Relaxed structures: I4/mmm TiAl3(112) on Pca21 HfO2(110)

4 cells of TiAl3(112) on 3 of HfO2(110), with [11-1] along [001]; the film is strained by +0.6% and −0.3% in the plane and +0.2% along its normal. The learned potential PET-MAD placed the film on the substrate, for up to three pairs of terminations. DFT then relaxed up to 6 Å on each side of the interface, with the rest of the substrate held and the rest of the film rigid, and the same atoms of each slab alone.

The interface (72 Al, 60 Hf, 120 O and 24 Ti atoms), relaxed in r2SCAN+rVV10:
276
Lattice="5.0371 0 0 0 21.7209 0 0 0 44.8" pbc="T T F"
O 3.401 0.472 7.317
O 1.214 3.314 7.285
O 3.401 7.713 7.317
O 1.214 10.554 7.285
O 3.401 14.953 7.317
O 1.214 17.795 7.285
O 3.82 3.242 7.461
O 3.82 10.482 7.461
O 3.82 17.723 7.461
Hf 0.032 4.904 7.729
Hf 0.032 12.144 7.729
Hf 0.032 19.384 7.729
Hf 4.978 1.577 7.762
O 0.848 6.813 7.809
Hf 4.978 8.818 7.762
O 0.848 14.053 7.809
Hf 4.978 16.058 7.762
O 0.848 21.294 7.809
O 3.265 5.319 8.62
O 3.265 12.559 8.62
O 3.265 19.799 8.62
Hf 2.527 3.36 9.039
Hf 2.527 10.6 9.039
Hf 2.527 17.84 9.039
Hf 2.541 7.155 9.061
Hf 2.541 14.396 9.061
Hf 2.541 21.636 9.061
O 1.272 1.675 9.387
O 1.272 8.915 9.387
O 1.272 16.155 9.387
O 3.815 1.631 9.496
O 0.751 4.509 9.489
O 3.815 8.872 9.496
O 0.751 11.749 9.489
O 3.815 16.112 9.496
O 0.751 18.989 9.489
O 3.223 3.944 10.91
O 1.259 6.786 10.862
O 3.223 11.184 10.91
O 1.259 14.026 10.862
O 3.223 18.425 10.91
O 1.259 21.267 10.862
O 3.778 6.698 11.003
O 3.778 13.939 11.003
O 3.778 21.179 11.003
Hf 0.021 1.244 11.175
Hf 0.021 8.484 11.175
Hf 0.021 15.724 11.175
Hf 5.015 5.037 11.322
Hf 5.015 12.277 11.322
Hf 5.015 19.517 11.322
O 0.703 3.073 11.771
O 0.703 10.313 11.771
O 0.703 17.554 11.771
O 3.213 1.577 12.215
O 3.213 8.817 12.215
O 3.213 16.058 12.215
Hf 2.522 6.875 12.721
Hf 2.522 14.115 12.721
Hf 2.522 21.355 12.721
Hf 2.522 3.377 12.849
Hf 2.522 10.617 12.849
Hf 2.522 17.858 12.849
O 1.261 5.201 12.995
O 1.261 12.441 12.995
O 1.261 19.681 12.995
O 0.694 0.687 13.07
O 3.779 5.086 13.105
O 0.694 7.928 13.07
O 3.779 12.326 13.105
O 0.694 15.168 13.07
O 3.779 19.567 13.105
O 3.213 0.195 14.546
O 1.261 3.036 14.51
O 3.213 7.435 14.546
O 1.261 10.276 14.51
O 3.213 14.675 14.546
O 1.261 17.517 14.51
O 3.779 2.921 14.62
O 3.779 10.162 14.62
O 3.779 17.402 14.62
Hf 0.003 4.745 14.766
Hf 0.003 11.985 14.766
Hf 0.003 19.226 14.766
Hf 0.003 1.247 14.894
Hf 0.003 8.488 14.894
Hf 0.003 15.728 14.894
O 0.694 6.545 15.4
O 0.694 13.785 15.4
O 0.694 21.026 15.4
O 3.213 5.05 15.832
O 3.213 12.291 15.832
O 3.213 19.531 15.832
Hf 2.522 3.107 16.338
Hf 2.522 10.348 16.338
Hf 2.522 17.588 16.338
Hf 2.522 6.85 16.466
Hf 2.522 14.091 16.466
Hf 2.522 21.331 16.466
O 1.261 1.434 16.612
O 1.261 8.674 16.612
O 1.261 15.914 16.612
O 3.779 1.319 16.722
O 0.694 4.16 16.687
O 3.779 8.559 16.722
O 0.694 11.401 16.687
O 3.779 15.8 16.722
O 0.694 18.641 16.687
O 1.261 6.509 18.127
O 1.261 13.749 18.127
O 1.261 20.99 18.127
O 3.213 3.668 18.163
O 3.779 6.394 18.238
O 3.213 10.908 18.163
O 3.779 13.635 18.238
O 3.213 18.148 18.163
O 3.779 20.875 18.238
Hf 0.003 0.978 18.383
Hf 0.003 8.218 18.383
Hf 0.003 15.459 18.383
Hf 0.003 4.721 18.511
Hf 0.003 11.961 18.511
Hf 0.003 19.201 18.511
O 0.685 2.779 19.018
O 0.694 10.014 19.016
O 0.689 17.257 19.007
O 3.193 1.281 19.426
O 3.208 8.525 19.445
O 3.202 15.757 19.428
Hf 2.512 13.821 19.949
Hf 2.506 21.044 19.929
Hf 2.519 6.582 19.953
Hf 2.528 3.089 20.063
Hf 2.513 10.325 20.08
Hf 2.523 17.565 20.064
O 1.262 4.912 20.233
O 1.265 12.148 20.206
O 1.256 19.378 20.241
O 0.683 0.376 20.312
O 3.787 4.812 20.344
O 0.699 7.654 20.336
O 0.715 14.893 20.326
O 3.788 12.016 20.375
O 3.787 19.261 20.351
O 1.277 2.745 21.745
O 1.254 17.222 21.75
O 3.218 21.559 21.731
O 3.807 2.632 21.77
O 3.191 7.135 21.791
O 1.265 10.045 21.777
O 3.277 14.361 21.772
O 3.775 17.094 21.784
O 3.787 9.831 21.855
Hf 0 4.426 22.026
Hf 4.987 0.944 22.143
Hf 5.017 11.68 22.057
Hf 5 18.902 22.062
Hf 5.01 8.177 22.175
Hf 5.036 15.44 22.174
O 0.732 13.435 22.61
O 0.65 6.237 22.652
O 0.663 20.692 22.71
O 3.253 4.736 23.076
O 3.205 19.206 23.118
O 3.247 11.969 23.157
Hf 2.522 2.786 23.488
Hf 2.524 10.022 23.533
Hf 2.467 17.27 23.486
Hf 2.415 6.535 23.636
Hf 2.521 13.863 23.624
Hf 2.474 21.078 23.62
O 3.672 1.045 23.834
O 1.189 1.174 23.782
O 1.222 8.442 23.786
O 1.256 15.516 23.797
O 0.797 3.895 23.988
O 3.736 15.679 23.993
O 0.639 18.186 24.02
O 3.694 8.165 24.062
O 0.731 11.037 24.132
Al 0.925 1.155 25.701
Al 0.823 12.131 25.676
Al 0.839 17.629 25.828
Ti 0.835 3.961 25.921
Ti 0.843 9.4 25.93
Al 3.471 8.066 25.988
Ti 0.888 14.832 26.038
Al 3.413 16.087 26.007
Al 3.431 5.288 26.197
Al 3.306 18.928 26.175
Al 3.354 2.653 26.283
Al 1.064 6.669 26.275
Al 3.332 10.69 26.298
Al 3.418 13.432 26.287
Ti 0.83 20.267 26.278
Al 3.402 21.559 26.289
Ti 4.498 1.25 28.304
Al 1.965 16.176 28.339
Ti 4.499 17.532 28.259
Al 1.938 2.598 28.433
Al 4.508 3.974 28.419
Al 1.976 5.31 28.434
Ti 4.463 6.697 28.379
Al 1.98 8.088 28.391
Al 4.506 9.391 28.387
Al 1.912 10.775 28.414
Ti 4.468 12.09 28.365
Al 1.931 13.455 28.414
Al 4.508 14.814 28.402
Al 1.954 18.879 28.412
Al 1.946 21.613 28.442
Al 4.463 20.243 28.479
Al 3.027 1.246 30.682
Al 0.509 2.607 30.683
Ti 3.027 3.961 30.682
Al 0.508 5.316 30.682
Al 3.027 6.677 30.682
Al 0.509 8.037 30.683
Ti 3.027 9.392 30.682
Al 0.508 10.746 30.682
Al 3.027 12.107 30.682
Al 0.509 13.467 30.683
Ti 3.027 14.822 30.682
Al 0.508 16.177 30.682
Al 3.027 17.537 30.682
Al 0.509 18.897 30.683
Ti 3.027 20.252 30.682
Al 0.508 21.607 30.682
Ti 1.592 1.246 32.967
Al 4.109 2.601 32.967
Al 1.592 3.961 32.967
Al 4.111 5.322 32.968
Ti 1.592 6.676 32.967
Al 4.109 8.031 32.967
Al 1.592 9.392 32.967
Al 4.111 10.752 32.968
Ti 1.592 12.107 32.967
Al 4.109 13.462 32.967
Al 1.592 14.822 32.967
Al 4.111 16.182 32.968
Ti 1.592 17.537 32.967
Al 4.109 18.892 32.967
Al 1.592 20.252 32.967
Al 4.111 21.612 32.968
Al 0.164 1.247 35.214
Al 2.663 2.605 35.249
Al 2.661 5.318 35.249
Al 0.164 6.677 35.214
Al 2.663 8.035 35.249
Al 2.661 10.748 35.249
Al 0.164 12.107 35.214
Al 2.663 13.465 35.249
Al 2.661 16.179 35.249
Al 0.164 17.537 35.214
Al 2.663 18.896 35.249
Al 2.661 21.609 35.249
Ti 0.135 3.962 35.275
Ti 0.135 9.392 35.275
Ti 0.135 14.823 35.275
Ti 0.135 20.253 35.275
Ti 3.755 1.25 37.47
Al 1.169 2.572 37.519
Al 1.169 5.359 37.521
Ti 3.755 6.68 37.47
Al 1.169 8.002 37.519
Al 1.169 10.79 37.521
Ti 3.755 12.11 37.47
Al 1.169 13.432 37.519
Al 1.169 16.22 37.521
Ti 3.755 17.54 37.47
Al 1.169 18.862 37.519
Al 1.169 21.65 37.521
Al 3.568 3.966 37.575
Al 3.568 9.397 37.575
Al 3.568 14.827 37.575
Al 3.568 20.257 37.575

The strained slab of I4/mmm TiAl3(112) alone (72 Al and 24 Ti atoms), relaxed in r2SCAN+rVV10:
96
Lattice="5.0371 0 0 0 21.7209 0 0 0 25.6" pbc="T T F"
Al 1.011 1.237 6.978
Al 1.011 6.668 6.978
Al 1.011 12.098 6.978
Al 1.011 17.528 6.978
Al 3.41 2.643 7.079
Al 3.41 5.261 7.079
Al 3.41 8.074 7.08
Al 3.41 10.692 7.08
Al 3.41 13.504 7.079
Al 3.41 16.122 7.079
Al 3.41 18.934 7.079
Al 3.41 21.552 7.079
Ti 0.851 3.952 7.174
Ti 0.851 9.383 7.174
Ti 0.851 14.813 7.174
Ti 0.851 20.243 7.174
Ti 4.483 1.237 9.32
Ti 4.483 6.668 9.32
Ti 4.483 12.098 9.32
Ti 4.483 17.528 9.32
Al 1.951 2.596 9.364
Al 4.447 3.952 9.403
Al 1.951 5.309 9.364
Al 1.951 8.027 9.364
Al 4.447 9.383 9.403
Al 1.951 10.739 9.364
Al 1.951 13.457 9.364
Al 4.447 14.813 9.403
Al 1.951 16.169 9.364
Al 1.951 18.887 9.364
Al 4.447 20.243 9.403
Al 1.951 21.599 9.364
Al 3.033 1.238 11.66
Al 0.515 2.598 11.661
Ti 3.033 3.953 11.66
Al 0.513 5.308 11.66
Al 3.033 6.668 11.66
Al 0.515 8.028 11.661
Ti 3.033 9.383 11.66
Al 0.513 10.738 11.66
Al 3.033 12.098 11.66
Al 0.515 13.458 11.661
Ti 3.033 14.813 11.66
Al 0.513 16.168 11.66
Al 3.033 17.528 11.66
Al 0.515 18.888 11.661
Ti 3.033 20.243 11.66
Al 0.513 21.598 11.66
Ti 1.597 1.238 13.945
Al 4.115 2.592 13.945
Al 1.597 3.953 13.945
Al 4.117 5.313 13.946
Ti 1.597 6.668 13.945
Al 4.115 8.023 13.945
Al 1.597 9.383 13.945
Al 4.117 10.743 13.946
Ti 1.597 12.098 13.945
Al 4.115 13.453 13.945
Al 1.597 14.813 13.945
Al 4.117 16.173 13.946
Ti 1.597 17.528 13.945
Al 4.115 18.883 13.945
Al 1.597 20.243 13.945
Al 4.117 21.604 13.946
Al 0.169 1.238 16.192
Al 2.668 2.596 16.227
Al 2.667 5.309 16.227
Al 0.169 6.668 16.192
Al 2.668 8.026 16.227
Al 2.667 10.739 16.227
Al 0.169 12.098 16.192
Al 2.668 13.457 16.227
Al 2.667 16.17 16.227
Al 0.169 17.529 16.192
Al 2.668 18.887 16.227
Al 2.667 21.6 16.227
Ti 0.141 3.953 16.253
Ti 0.141 9.383 16.253
Ti 0.141 14.814 16.253
Ti 0.141 20.244 16.253
Ti 3.76 1.241 18.448
Ti 3.76 6.671 18.448
Ti 3.76 12.101 18.448
Ti 3.76 17.532 18.448
Al 1.175 2.563 18.497
Al 1.175 5.351 18.499
Al 1.175 7.993 18.497
Al 1.175 10.781 18.499
Al 1.175 13.423 18.497
Al 1.175 16.211 18.499
Al 1.175 18.854 18.497
Al 1.175 21.641 18.499
Al 3.574 3.958 18.553
Al 3.574 9.388 18.553
Al 3.574 14.818 18.553
Al 3.574 20.248 18.553

The interface (72 Al, 60 Hf, 120 O and 24 Ti atoms), relaxed in r2SCAN+rVV10:
276
Lattice="5.0371 0 0 0 21.7209 0 0 0 44.8" pbc="T T F"
O 2.795 5.448 6.819
O 2.795 12.689 6.819
O 2.795 19.929 6.819
Hf 2.341 3.586 7.585
Hf 2.341 10.826 7.585
Hf 2.341 18.066 7.585
O 1.345 1.646 7.706
O 3.802 1.599 7.703
O 3.802 8.839 7.703
O 1.345 8.886 7.706
O 1.345 16.126 7.706
O 3.802 16.08 7.703
Hf 2.594 7.216 7.753
Hf 2.594 14.456 7.753
Hf 2.594 21.696 7.753
O 0.573 4.338 7.865
O 0.573 11.579 7.865
O 0.573 18.819 7.865
O 1.236 6.777 9.206
O 1.236 14.017 9.206
O 1.236 21.257 9.206
Hf 0.006 1.331 9.329
O 3.14 4.017 9.291
Hf 0.006 8.572 9.329
O 3.14 11.258 9.291
Hf 0.006 15.812 9.329
O 3.14 18.498 9.291
O 3.785 6.713 9.36
O 3.785 13.953 9.36
O 3.785 21.193 9.36
Hf 0.004 5.002 9.646
Hf 0.004 12.242 9.646
Hf 0.004 19.483 9.646
O 0.665 3.06 10.167
O 0.665 10.3 10.167
O 0.665 17.541 10.167
O 3.188 1.602 10.522
O 3.188 8.843 10.522
O 3.188 16.083 10.522
Hf 2.492 6.926 11.105
Hf 2.492 14.167 11.105
Hf 2.492 21.407 11.105
Hf 2.506 3.368 11.235
Hf 2.506 10.608 11.235
Hf 2.506 17.848 11.235
O 0.689 0.696 11.412
O 1.266 5.207 11.358
O 0.689 7.936 11.412
O 1.266 12.447 11.358
O 0.689 15.177 11.412
O 1.266 19.687 11.358
O 3.778 5.075 11.46
O 3.778 12.315 11.46
O 3.778 19.555 11.46
O 3.213 0.195 12.909
O 1.261 3.036 12.873
O 3.213 7.435 12.909
O 1.261 10.276 12.873
O 3.213 14.675 12.909
O 1.261 17.517 12.873
O 3.779 2.921 12.984
O 3.779 10.162 12.984
O 3.779 17.402 12.984
Hf 0.003 4.745 13.129
Hf 0.003 11.985 13.129
Hf 0.003 19.226 13.129
Hf 0.003 1.247 13.257
Hf 0.003 8.488 13.257
Hf 0.003 15.728 13.257
O 0.694 6.545 13.763
O 0.694 13.785 13.763
O 0.694 21.026 13.763
O 3.213 5.05 14.195
O 3.213 12.291 14.195
O 3.213 19.531 14.195
Hf 2.522 3.107 14.702
Hf 2.522 10.348 14.702
Hf 2.522 17.588 14.702
Hf 2.522 6.85 14.829
Hf 2.522 14.091 14.829
Hf 2.522 21.331 14.829
O 1.261 1.434 14.975
O 0.694 4.16 15.05
O 1.261 8.674 14.975
O 0.694 11.401 15.05
O 1.261 15.914 14.975
O 0.694 18.641 15.05
O 3.779 1.319 15.085
O 3.779 8.559 15.085
O 3.779 15.8 15.085
O 3.213 3.668 16.526
O 1.261 6.509 16.491
O 3.213 10.908 16.526
O 1.261 13.749 16.491
O 3.213 18.148 16.526
O 1.261 20.99 16.491
O 3.779 6.394 16.601
O 3.779 13.635 16.601
O 3.779 20.875 16.601
Hf 0.003 0.978 16.746
Hf 0.003 8.218 16.746
Hf 0.003 15.459 16.746
Hf 0.003 4.721 16.874
Hf 0.003 11.961 16.874
Hf 0.003 19.201 16.874
O 0.694 2.778 17.38
O 0.694 10.018 17.38
O 0.694 17.259 17.38
O 3.213 1.283 17.813
O 3.213 8.524 17.813
O 3.213 15.764 17.813
Hf 2.522 6.581 18.319
Hf 2.522 13.821 18.319
Hf 2.522 21.061 18.319
Hf 2.522 3.083 18.447
Hf 2.522 10.323 18.447
Hf 2.522 17.564 18.447
O 1.261 4.907 18.592
O 1.261 12.147 18.592
O 1.261 19.388 18.592
O 0.694 0.393 18.667
O 3.779 4.792 18.702
O 0.694 7.634 18.667
O 3.779 12.032 18.702
O 0.694 14.874 18.667
O 3.779 19.273 18.702
O 1.251 2.748 20.11
O 3.19 14.283 20.134
O 1.264 17.226 20.077
O 3.186 21.626 20.134
O 3.777 2.639 20.25
O 3.184 7.163 20.17
O 1.271 9.995 20.156
O 3.793 17.101 20.181
O 3.766 9.924 20.277
Hf 0.037 18.925 20.339
Hf 5.035 4.436 20.372
Hf 0.017 11.689 20.365
Hf 4.998 15.424 20.431
Hf 5.01 0.931 20.477
Hf 5.023 8.219 20.504
O 0.645 6.274 21.048
O 0.691 13.475 20.952
O 0.669 20.749 20.97
O 3.267 19.207 21.346
O 3.245 4.768 21.478
O 3.406 12.031 21.77
Hf 2.579 17.322 21.935
Hf 2.517 2.775 21.984
Hf 2.477 6.578 22.093
Hf 2.549 10.097 22.078
Hf 2.398 13.86 22.142
O 1.186 15.714 22.115
Hf 2.48 20.921 22.086
O 3.692 15.466 22.166
O 3.674 0.939 22.326
O 1.164 1.165 22.258
O 0.778 3.903 22.333
O 3.759 8.331 22.339
O 1.245 8.414 22.298
O 0.94 18.525 22.273
O 0.802 11.177 22.364
O 3.75 6.252 23.648
O 3.78 17.506 23.554
O 3.865 20.412 23.596
O 3.345 3.221 23.724
O 0.987 13.705 23.668
Hf 4.951 0.411 23.841
Hf 4.705 12.111 23.801
Hf 4.906 15.479 23.813
O 1.321 20.744 23.802
Hf 4.771 4.573 23.898
Hf 5.033 7.841 23.949
O 3.548 13.704 23.89
O 1.203 6.24 23.977
O 3.28 10.482 23.962
Hf 0.134 18.88 24.1
O 1.117 16.951 24.495
O 0.413 9.639 25.143
O 0.38 1.829 25.282
Al 3.636 10.009 25.805
Al 1.325 3.156 26.345
Ti 1.195 5.868 26.356
Al 1.294 13.944 26.442
Ti 1.183 16.758 26.399
Al 1.354 8.584 26.523
Ti 1.092 11.218 26.541
Ti 1.293 0.424 26.633
Al 3.816 1.795 26.558
Al 3.795 7.254 26.635
Al 3.785 15.362 26.639
Al 3.875 20.796 26.608
Al 3.781 4.563 26.716
Al 3.726 12.541 26.682
Al 3.805 18.05 26.714
Al 1.433 19.456 26.727
Ti 4.847 3.139 28.832
Al 2.342 9.915 28.767
Ti 4.814 13.959 28.849
Al 4.834 0.435 28.861
Al 2.313 1.803 28.857
Al 2.313 4.481 28.883
Al 4.897 5.859 28.854
Al 2.342 7.214 28.856
Ti 4.863 8.562 28.867
Al 4.81 11.245 28.862
Al 2.262 12.619 28.884
Al 2.306 15.315 28.862
Al 4.853 16.688 28.864
Al 2.326 18.055 28.915
Ti 4.847 19.432 28.939
Al 2.344 20.808 28.912
Ti 3.405 0.414 31.155
Al 0.886 1.769 31.155
Al 3.405 3.129 31.155
Al 0.888 4.489 31.156
Ti 3.405 5.844 31.155
Al 0.886 7.199 31.155
Al 3.405 8.559 31.155
Al 0.888 9.919 31.156
Ti 3.405 11.274 31.155
Al 0.886 12.629 31.155
Al 3.405 13.989 31.155
Al 0.888 15.35 31.156
Ti 3.405 16.704 31.155
Al 0.886 18.059 31.155
Al 3.405 19.42 31.155
Al 0.888 20.78 31.156
Al 1.97 0.414 33.441
Al 4.489 1.774 33.441
Ti 1.97 3.129 33.441
Al 4.488 4.484 33.44
Al 1.97 5.844 33.441
Al 4.489 7.204 33.441
Ti 1.97 8.559 33.441
Al 4.488 9.914 33.44
Al 1.97 11.274 33.441
Al 4.489 12.634 33.441
Ti 1.97 13.989 33.441
Al 4.488 15.344 33.44
Al 1.97 16.704 33.441
Al 4.489 18.065 33.441
Ti 1.97 19.42 33.441
Al 4.488 20.774 33.44
Ti 0.514 0.414 35.748
Al 3.04 1.77 35.722
Al 0.542 3.129 35.688
Al 3.041 4.487 35.722
Ti 0.514 5.845 35.748
Al 3.04 7.201 35.722
Al 0.542 8.559 35.688
Al 3.041 9.918 35.722
Ti 0.514 11.275 35.748
Al 3.04 12.631 35.722
Al 0.542 13.99 35.688
Al 3.041 15.348 35.722
Ti 0.514 16.705 35.748
Al 3.04 18.061 35.722
Al 0.542 19.42 35.688
Al 3.041 20.778 35.722
Ti 4.133 3.132 37.943
Ti 4.133 8.562 37.943
Ti 4.133 13.993 37.943
Ti 4.133 19.423 37.943
Al 3.946 0.419 38.048
Al 1.547 1.812 37.994
Al 1.548 4.454 37.992
Al 3.946 5.849 38.048
Al 1.547 7.242 37.994
Al 1.548 9.884 37.992
Al 3.946 11.279 38.048
Al 1.547 12.672 37.994
Al 1.548 15.315 37.992
Al 3.946 16.709 38.048
Al 1.547 18.102 37.994
Al 1.548 20.745 37.992
